Relaxed structures from a DFT study of the aqueous equilibrium [Ru(H2O)6]³⁺ + C3H6NO2⁻ ⇌ [Ru(C3H6NO2)(H2O)4]²⁺ + 2 H2O; ligand, in any protonation state: β-alaninate

They can include metastable forms and fragments. Learned potentials proposed many of the starting structures.

A dissolved species (3 C, 14 H, 1 N, 6 O and 1 Ru atoms, charge +2, doublet), relaxed in B3LYP-D4 in a continuum of water:
25
pbc="F F F"
Ru 0.602 0.325 0.403
N -1.181 0.723 -0.576
C -1.507 -0.222 -1.669
C -1.514 -1.662 -1.175
C -0.153 -2.258 -0.864
O 0.765 -1.508 -0.296
O 0.097 -3.435 -1.121
H -1.152 1.676 -0.955
H -1.953 0.726 0.101
H -2.498 0.032 -2.073
H -0.768 -0.081 -2.47
H -1.994 -2.306 -1.924
H -2.122 -1.738 -0.255
O 1.682 1.013 -1.198
O 2.489 -0.041 1.37
O 0.593 2.246 1.201
O -0.416 -0.381 2.036
H 2.614 1.227 -1.014
H 1.32 1.74 -1.736
H 2.716 -0.987 1.417
H 2.549 0.287 2.284
H 1.276 2.453 1.863
H -0.244 2.619 1.53
H -1.293 -0.022 2.258
H 0.094 -0.427 2.864

A dissolved species (3 C, 16 H, 1 N, 7 O and 1 Ru atoms, charge +2, doublet), relaxed in B3LYP-D4 in a continuum of water:
28
pbc="F F F"
Ru 0.597 1.462 -0.54
N 0.487 -2.878 0.704
C -1.004 -2.795 0.783
C -1.457 -1.657 1.683
C -1.084 -0.259 1.225
O -1.613 0.73 1.76
O -0.189 -0.201 0.291
H 0.912 -3.048 1.626
H 0.86 -1.986 0.341
H -1.362 -3.756 1.172
H -1.369 -2.67 -0.244
H -1.047 -1.78 2.701
H -2.551 -1.7 1.787
O 1.375 3.114 -1.572
O 1.73 0.142 -1.746
O -1.013 1.466 -1.937
O -0.496 2.789 0.66
O 2.025 1.541 0.741
H 0.791 -3.636 0.078
H 1.672 2.95 -2.484
H 0.797 3.895 -1.607
H 1.67 0.32 -2.701
H 1.471 -0.79 -1.639
H -1.127 0.659 -2.468
H -1.891 1.688 -1.582
H 0.082 3.285 1.264
H -1.026 2.153 1.231
H 2.759 0.964 0.471

A dissolved species (3 C, 14 H, 1 N, 6 O and 1 Ru atoms, charge +2, doublet), relaxed in B3LYP-D4 in a continuum of water:
25
pbc="F F F"
Ru 0.364 -0.854 -0.108
N 0.872 1.001 -0.886
C -0.157 2.054 -0.735
C -0.553 2.267 0.722
C -1.3 1.129 1.345
O -1.093 -0.076 1.107
O -2.213 1.467 2.213
H 1.108 0.915 -1.88
H 1.736 1.307 -0.423
H -1.029 1.769 -1.339
H 0.235 3.003 -1.129
H -1.163 3.175 0.817
H 0.347 2.421 1.346
O 1.725 -0.565 1.211
O -0.168 -2.786 0.69
O -1.154 -1.114 -1.577
O 1.684 -1.786 -1.415
H -2.63 0.676 2.613
H 1.65 -1.218 1.928
H -0.813 -2.735 1.417
H 0.582 -3.291 1.049
H -1.551 -2 -1.635
H -0.962 -0.837 -2.489
H 2.455 -1.278 -1.725
H 2.028 -2.647 -1.118

A dissolved species (3 C, 14 H, 1 N, 6 O and 1 Ru atoms, charge +2, doublet), relaxed in B3LYP-D4 in a continuum of water:
25
pbc="F F F"
Ru 0.512 -0.347 -0.508
N -1.292 0.656 -0.338
C -1.826 0.723 1.043
C -0.829 1.372 1.993
C 0.399 0.547 2.334
O 0.965 -0.185 1.401
O 0.885 0.574 3.464
H -1.989 0.209 -0.944
H -1.192 1.61 -0.702
H -2.071 -0.3 1.361
H -2.757 1.31 1.035
H -1.331 1.623 2.936
H -0.469 2.324 1.562
O 0.215 -0.601 -2.549
O 1.484 1.415 -0.887
O -0.41 -2.135 -0.13
O 2.402 -1.358 -0.706
H 2.36 -2.203 -1.186
H 2.38 1.33 -1.26
H -0.681 -0.562 -2.929
H -1.339 -2.262 -0.389
H 2.805 -1.567 0.155
H 0.077 -2.937 -0.394
H 0.673 -1.349 -2.971
H 1.027 2.112 -1.391

A dissolved species (3 C, 14 H, 1 N, 6 O and 1 Ru atoms, charge +2, doublet), relaxed in B3LYP-D4 in a continuum of water:
25
pbc="F F F"
Ru 0.345 -0.555 -0.448
N -1.432 0.031 0.44
C -1.517 1.478 0.75
C -0.35 1.929 1.617
C 0.996 2.005 0.92
O 1.313 1.092 0.029
O 1.8 2.897 1.189
H -2.217 -0.227 -0.169
H -1.577 -0.501 1.306
H -1.541 2.027 -0.201
H -2.462 1.672 1.279
H -0.563 2.922 2.034
H -0.234 1.243 2.475
O -0.209 0.305 -2.224
O 2.195 -1.191 -1.345
O -0.541 -2.336 -1.056
O 0.957 -1.426 1.301
H 0.315 0.046 -3.003
H -1.146 0.28 -2.487
H 2.849 -0.472 -1.395
H 2.109 -1.528 -2.253
H 0.051 -3.02 -1.416
H -1.162 -2.786 -0.455
H 1.715 -2.033 1.225
H 0.305 -1.852 1.886

A dissolved species (3 C, 16 H, 1 N, 7 O and 1 Ru atoms, charge +2, doublet), relaxed in B3LYP-D4 in a continuum of water:
28
pbc="F F F"
Ru 1.471 -0.754 0.292
N -2.205 0.815 -1.807
C -2.192 2.012 -0.912
C -2.166 1.617 0.556
C -0.926 0.876 1.022
O -0.208 0.35 0.082
O -0.677 0.787 2.237
H -1.373 0.236 -1.61
H -2.19 1.083 -2.8
H -1.311 2.604 -1.188
H -3.095 2.594 -1.135
H -3.032 0.977 0.801
H -2.271 2.523 1.17
O 1.405 -0.731 2.386
O 3.131 -2.029 0.389
O 1.558 -0.858 -1.822
O 0.245 -2.498 0.334
O 2.613 0.787 0.193
H -0.277 -2.689 -0.463
H 3.214 -2.55 1.206
H 0.704 -0.684 -2.253
H 2.778 1.168 1.072
H 0.627 -0.117 2.562
H -3.04 0.231 -1.656
H -0.364 -2.578 1.088
H 2.187 -0.321 2.794
H 2.17 -0.197 -2.192
H 3.22 -2.656 -0.35

A dissolved species (3 C, 14 H, 1 N, 6 O and 1 Ru atoms, charge +2, doublet), relaxed in B3LYP-D4 in a continuum of water:
25
pbc="F F F"
Ru 0.426 0.528 -0.642
N 0.371 -1.519 -0.316
C -0.698 -1.981 0.598
C -0.611 -1.316 1.968
C -0.913 0.15 1.98
O -0.627 0.947 1.068
O -1.501 0.589 3.06
H 0.275 -2.017 -1.208
H 1.282 -1.804 0.062
H -1.668 -1.773 0.124
H -0.613 -3.069 0.737
H -1.289 -1.815 2.673
H 0.409 -1.422 2.382
O 1.349 0.228 -2.482
O -1.444 0.46 -1.656
O 0.468 2.654 -0.994
O 2.099 0.542 0.294
H -1.626 1.559 3.025
H 1.873 0.981 -2.805
H 1.914 -0.558 -2.58
H -1.708 1.272 -2.121
H -1.6 -0.275 -2.273
H 1.354 3.015 -1.173
H 0.125 3.175 -0.247
H 2.353 1.451 0.527

A dissolved species (3 C, 14 H, 1 N, 6 O and 1 Ru atoms, charge +2, doublet), relaxed in B3LYP-D4 in a continuum of water:
25
pbc="F F F"
Ru 0.379 -0.58 -0.397
N -1.41 -0.012 0.484
C -1.526 1.439 0.764
C -0.372 1.932 1.625
C 0.976 2.016 0.936
O 1.324 1.08 0.082
O 1.757 2.936 1.18
H -2.192 -0.3 -0.116
H -1.54 -0.529 1.361
H -1.557 1.968 -0.199
H -2.478 1.624 1.284
H -0.607 2.931 2.017
H -0.25 1.269 2.501
O -0.18 0.265 -2.176
O 2.242 -1.196 -1.277
O -0.446 -2.399 -0.973
O 0.999 -1.435 1.358
H 0.331 -0.01 -2.958
H -1.121 0.262 -2.43
H 2.885 -0.467 -1.334
H 2.167 -1.549 -2.18
H -1.412 -2.518 -0.999
H -0.084 -2.822 -1.771
H 1.765 -2.031 1.284
H 0.348 -1.873 1.935

A dissolved species with 12 outer waters (3 C, 38 H, 1 N, 18 O and 1 Ru atoms, charge +2, doublet), relaxed in B3LYP-D4 in a continuum of water:
61
pbc="F F F"
Ru 0.085 -0.852 -0.207
N -1.69 -0.279 -1.109
C -2.059 -1.079 -2.296
C -2.209 -2.553 -1.945
C -0.934 -3.312 -1.623
O 0.044 -2.7 -1.003
O -0.827 -4.505 -1.917
H -1.616 0.706 -1.379
H -2.459 -0.32 -0.429
H -3.013 -0.705 -2.699
H -1.288 -0.93 -3.065
H -2.704 -3.08 -2.772
H -2.871 -2.658 -1.066
O 1.118 -0.172 -1.828
O 2.006 -1.364 0.663
O 0.218 0.979 0.715
O -0.926 -1.547 1.415
H 2.073 0.072 -1.626
H 0.719 0.565 -2.372
H 2.099 -2.33 0.85
H 2.213 -0.855 1.473
H 0.937 1.014 1.412
H -0.616 1.398 1.093
H -1.812 -1.112 1.578
H -0.404 -1.547 2.28
O 3.588 0.313 -1.072
H 3.583 1.171 -0.586
H 3.459 -0.36 -0.378
O 0.423 -1.616 3.646
H 0.802 -2.534 3.615
H 1.185 -1.018 3.595
O -1.942 2.198 1.563
H -2.008 2.916 0.876
H -1.83 2.65 2.413
O -1.853 4.02 -0.422
H -2.319 4.867 -0.346
H -2.174 3.606 -1.266
O 3.333 2.67 0.384
H 2.548 3.119 -0.001
H 4.021 3.347 0.467
O -3.212 -0.227 1.561
H -2.914 0.709 1.647
H -3.868 -0.374 2.259
O 0.841 3.222 -0.815
H 0.65 2.385 -0.336
H 0.043 3.763 -0.637
O -2.498 2.791 -2.766
H -3.094 2.028 -2.709
H -1.615 2.415 -2.993
O 1.24 -4.182 3.36
H 2.061 -4.448 3.801
H 1.44 -4.222 2.396
O 2.346 0.906 2.254
H 2.339 1.216 3.172
H 2.842 1.582 1.734
O 1.771 -4.043 0.651
H 1.117 -3.794 -0.044
H 2.435 -4.597 0.214
O 0.126 1.943 -3.093
H 0.464 2.549 -2.381
H 0.588 2.195 -3.907

A dissolved species with 12 outer waters (3 C, 38 H, 1 N, 18 O and 1 Ru atoms, charge +2, doublet), relaxed in B3LYP-D4 in a continuum of water:
61
pbc="F F F"
Ru -0.323 0.535 -0.482
N 0.039 2.502 -1.052
C -1.116 3.41 -0.863
C -1.581 3.466 0.587
C -2.193 2.203 1.124
O -1.926 1.061 0.693
O -3.022 2.343 2.108
H 0.348 2.546 -2.033
H 0.832 2.858 -0.508
H -1.928 3.072 -1.521
H -0.829 4.425 -1.175
H -2.311 4.277 0.716
H -0.734 3.706 1.256
O 0.857 0.762 1.078
O -0.787 -1.473 0.074
O -1.566 0.381 -2.133
O 1.264 -0.156 -1.641
H -3.274 1.421 2.527
H 0.361 0.654 1.906
H -1.073 -1.553 1.036
H 0.006 -2.055 -0.054
H -2.165 -0.412 -2.115
H -1.126 0.45 -3.033
H 2.067 0.434 -1.677
H 1.556 -1.051 -1.323
O -0.371 0.728 -4.464
H 0.049 -0.078 -4.802
H 0.375 1.339 -4.244
O 3.265 1.595 -1.751
H 4.176 1.287 -1.864
H 3.212 2.007 -0.846
O -1.552 -1.631 2.589
H -0.721 -1.538 3.123
H -1.888 -2.542 2.772
O -2.553 -4.145 3.081
H -3.241 -4.384 2.441
H -1.884 -4.843 2.99
O 2.537 -1.21 1.774
H 2.022 -0.427 1.437
H 3.447 -0.899 1.897
O -2.952 -1.846 -1.62
H -2.229 -1.977 -0.967
H -2.865 -2.576 -2.252
O 1.629 -2.52 -0.446
H 1.99 -3.385 -0.757
H 2.128 -2.252 0.359
O 2.647 -4.916 -1.313
H 2.006 -5.644 -1.292
H 2.952 -4.889 -2.234
O 1.522 2.52 -3.668
H 1.843 3.246 -4.223
H 2.274 2.26 -3.087
O 2.751 2.59 0.691
H 3.428 2.639 1.382
H 2.096 1.902 0.99
O 0.812 -1.465 3.932
H 0.917 -0.677 4.486
H 1.507 -1.383 3.237
O -3.536 0.121 3.232
H -2.813 -0.525 3.005
H -4.357 -0.287 2.915

A dissolved species with 12 outer waters (3 C, 40 H, 1 N, 19 O and 1 Ru atoms, charge +2, doublet), relaxed in B3LYP-D4 in a continuum of water:
64
pbc="F F F"
Ru -0.076 1.604 0.629
N 0.625 -2.611 1.811
C -0.8 -2.777 2.214
C -1.251 -1.701 3.192
C -1.223 -0.278 2.659
O -1.82 0.632 3.259
O -0.524 -0.116 1.584
H 1.271 -2.806 2.585
H 0.771 -1.637 1.506
H -0.903 -3.772 2.664
H -1.395 -2.746 1.293
H -0.623 -1.713 4.101
H -2.276 -1.923 3.525
O 0.367 3.32 -0.507
O 1.188 0.372 -0.528
O -1.657 1.275 -0.716
O -1.37 2.784 1.807
O 1.394 1.987 1.857
H 0.869 -3.227 0.996
H 0.844 3.069 -1.338
H 0.955 3.937 0
H 1.501 0.875 -1.319
H 0.687 -0.425 -0.894
H -1.384 1.086 -1.662
H -2.325 2.014 -0.704
H -0.963 3.586 2.25
H -1.652 2.143 2.517
H 2.124 1.36 1.727
O -2.667 -1.339 -0.451
H -3.364 -1.444 -1.117
H -2.47 -0.378 -0.443
O -3.31 3.273 -0.122
H -2.731 3.315 0.672
H -3.167 4.112 -0.586
O -0.782 0.583 -3.122
H -0.531 -0.33 -2.878
H -1.436 0.518 -3.861
O 0.755 -6.483 -1.307
H 0.083 -6.571 -2.001
H 0.418 -7.022 -0.574
O 1.431 2.056 -2.636
H 0.66 1.602 -3.057
H 2.082 2.228 -3.332
O -0.128 -1.672 -1.527
H 0.322 -2.513 -1.268
H -1.027 -1.699 -1.124
O -2.611 0.543 -5.142
H -3.502 0.307 -4.837
H -2.423 -0.09 -5.854
O 3.85 -3.112 -0.599
H 3.709 -2.263 -0.109
H 4.206 -2.849 -1.462
O -0.318 4.954 2.918
H 0.521 5.028 2.406
H -0.834 5.742 2.686
O 1.225 -3.853 -0.602
H 2.197 -3.686 -0.69
H 1.064 -4.792 -0.852
O 3.278 -0.844 0.835
H 4.012 -0.212 0.871
H 2.565 -0.378 0.342
O 1.876 4.534 1.358
H 1.902 3.581 1.658
H 2.792 4.844 1.305
